Relaxed structures: In0.5Ga0.5As/In0.25Al0.75As0.6875Sb0.3125 on InP(001)

Each layer is strained to the substrate's lattice, and an alloy is one quasirandom cell.

A superlattice of the two layers (Al19As42Ga12In17Sb6), relaxed in r2SCAN:
96
Lattice="8.3226 0 0 0 8.3226 0 0 0 35.3833" pbc="T T T"
Ga 4.183 4.18 0.598
Ga 8.29 4.195 0.553
Ga 4.211 8.311 0.619
In 8.267 8.305 0.637
As 2.067 4.171 1.899
As 2.19 0.004 2.015
As 6.244 4.245 2
As 6.124 8.238 2.157
In 2.117 2.125 3.547
In 2.11 6.209 3.547
Ga 6.198 6.194 3.535
In 6.208 2.128 3.58
As 8.206 6.238 4.956
As 0.009 2.077 5.09
As 4.266 6.133 5.075
As 4.154 2.194 5.203
Ga 4.197 4.203 6.614
In 8.284 4.2 6.606
In 4.195 8.287 6.609
In 8.274 8.277 6.609
As 2.183 4.269 8.029
As 6.134 4.165 8.147
As 2.073 8.212 8.142
As 6.234 0.005 8.26
Ga 2.114 6.202 9.544
In 2.11 2.115 9.553
Ga 6.197 2.118 9.583
Ga 6.204 6.213 9.567
As 0.003 6.132 10.872
As 8.217 2.194 10.985
As 4.153 6.241 10.985
As 4.253 2.075 11.096
Ga 4.184 4.195 12.404
Ga 8.281 4.204 12.405
Ga 4.182 8.281 12.432
In 8.302 8.286 12.385
As 2.082 4.165 13.725
As 6.221 4.272 13.829
As 2.167 8.319 13.842
As 6.156 8.204 13.898
In 6.21 2.088 15.315
In 2.112 2.122 15.374
In 2.109 6.199 15.383
Ga 6.199 6.226 15.357
As 8.198 6.154 16.805
As 8.291 2.16 16.887
As 4.275 6.237 16.912
As 4.194 2.071 16.987
Al 4.284 4.169 18.284
Al 8.185 4.174 18.279
Al 4.203 8.305 18.33
In 8.285 8.298 18.348
Sb 2.081 4.177 19.728
As 6.225 4.161 19.811
As 2.195 8.304 19.764
As 6.128 8.313 19.871
Al 2.125 1.976 21.203
Al 6.196 2.08 21.214
Al 6.198 6.233 21.23
Al 2.116 6.344 21.227
As 0.014 2.034 22.482
As 0.017 6.277 22.512
As 4.143 2.05 22.667
As 4.132 6.26 22.665
In 0.129 4.14 24.042
Al 4.058 4.159 24.001
In 0.02 0.01 24.148
Al 4.145 8.31 24.102
As 2.233 4.131 25.646
Sb 6.144 4.221 25.563
As 6.122 8.265 25.55
As 2.21 0.019 25.661
Al 2.156 6.231 26.999
Al 2.242 2.08 27.1
Al 6.188 6.367 27.061
In 6.112 1.978 27.179
Sb 0.108 2.128 28.648
Sb 0.013 6.202 28.553
Sb 4.158 6.291 28.72
As 4.056 2.03 28.798
Al 4.24 4.072 30.162
Al 8.22 4.184 30.241
Al 4.124 0.084 30.334
In 0.045 8.302 30.366
As 6.201 4.145 31.674
Sb 2.102 4.164 31.707
As 6.139 0.022 31.786
As 2.193 0.022 31.886
Al 6.217 2.107 33.139
Al 6.189 6.224 33.098
Al 2.125 6.305 33.241
Al 2.103 2.041 33.284
As 8.276 2.156 34.526
As 8.284 6.182 34.456
As 4.209 2.086 34.621
As 4.196 6.246 34.594
